Relaxed structures: P63/mmc WS2(0001) on R-3m Sr3V2O8(0001)

3 cells of WS2(0001) on 1 of Sr3V2O8(0001), with [01-10] along [1-210]; the film is strained by +1.7% and +1.7% in the plane and −0.4% along its normal. The learned potential PET-MAD placed the film on the substrate, for up to three pairs of terminations. DFT then relaxed up to 6 Å on each side of the interface, with the rest of the substrate held and the rest of the film rigid, and the same atoms of each slab alone.

The interface (24 O, 24 S, 9 Sr, 6 V and 12 W atoms), relaxed in r2SCAN+rVV10:
75
Lattice="5.5787 0 0 -2.7894 4.8313 0 0 0 56" pbc="T T F"
Sr 5.482 0.011 6.675
O 2.416 0.122 6.916
O 4.235 2.178 7.104
O 1.511 2.726 7.304
V 2.739 1.606 7.687
O -2.598 4.674 8.954
Sr -0.165 3.414 9.092
O 2.885 1.289 9.36
V 5.573 0.002 10.633
O -0.07 1.635 11.127
O 1.397 3.991 11.165
O -1.423 4.078 11.299
Sr 2.789 1.61 11.772
Sr 0 3.221 13.192
O 1.395 0.806 13.79
O 4.183 0.806 13.79
O 2.789 3.22 13.79
V 0 0 14.375
O 0 3.221 15.602
Sr 2.789 1.61 15.838
O 0 0 16.074
V 0 3.221 17.301
O 2.789 0.001 17.886
O 1.395 2.415 17.886
O 4.183 2.415 17.886
Sr 0 0 18.484
Sr 2.789 1.61 19.904
O -0.045 1.647 20.38
O 1.446 3.975 20.527
O -1.365 4.103 20.536
V 0.004 3.217 21.04
O 2.972 1.333 22.334
Sr -0.047 0.229 22.579
O 0.011 2.959 22.718
V 2.822 1.64 24.009
O 2.472 3.269 24.385
O 1.584 0.643 24.631
O 4.281 1.183 24.768
Sr 0.041 3.298 24.992
S 3.707 0.069 27.732
S 0.917 1.674 27.731
S -1.877 3.288 27.728
W -0.014 0.067 29.274
W 2.776 1.677 29.274
W -0.014 3.288 29.283
S 3.707 0.069 30.823
S 0.917 1.675 30.823
S -1.876 3.288 30.822
S -0.01 0.066 33.94
S 2.779 1.677 33.94
S -0.01 3.287 33.94
W 3.709 0.067 35.488
W 0.919 1.677 35.488
W -1.87 3.287 35.488
S -0.01 0.066 37.036
S 2.779 1.676 37.036
S -0.01 3.287 37.036
S 3.708 0.067 40.121
S 0.918 1.677 40.121
S -1.871 3.288 40.121
W -0.01 0.066 41.668
W 2.779 1.676 41.668
W -0.01 3.287 41.668
S 3.708 0.065 43.215
S 0.919 1.676 43.215
S -1.87 3.286 43.215
S -0.007 0.067 46.268
S 2.783 1.678 46.268
S -0.007 3.288 46.268
W 3.711 0.066 47.815
W 0.921 1.677 47.815
W -1.868 3.287 47.815
S -0.007 0.066 49.363
S 2.783 1.677 49.363
S -0.007 3.287 49.363

The strained slab of P63/mmc WS2(0001) alone (24 S and 12 W atoms), relaxed in r2SCAN+rVV10:
36
Lattice="5.5787 0 0 -2.7894 4.8313 0 0 0 35.84" pbc="T T F"
S 3.724 0.066 7.137
S 0.935 1.676 7.137
S -1.855 3.287 7.137
W 0.005 0.066 8.685
W 2.794 1.676 8.685
W 0.005 3.286 8.684
S 3.722 0.067 10.232
S 0.933 1.678 10.232
S -1.856 3.288 10.232
S 0.005 0.063 13.281
S 2.794 1.674 13.281
S 0.005 3.284 13.281
W 3.723 0.064 14.829
W 0.934 1.674 14.829
W -1.855 3.285 14.829
S 0.005 0.063 16.377
S 2.794 1.673 16.377
S 0.005 3.284 16.377
S 3.722 0.064 19.461
S 0.933 1.674 19.461
S -1.856 3.285 19.461
W 0.005 0.063 21.008
W 2.794 1.673 21.008
W 0.005 3.284 21.008
S 3.723 0.062 22.555
S 0.934 1.673 22.555
S -1.855 3.283 22.555
S 0.008 0.065 25.608
S 2.797 1.675 25.608
S 0.008 3.285 25.608
W 3.725 0.063 27.156
W 0.936 1.674 27.156
W -1.853 3.284 27.156
S 0.008 0.063 28.703
S 2.797 1.674 28.703
S 0.008 3.284 28.703
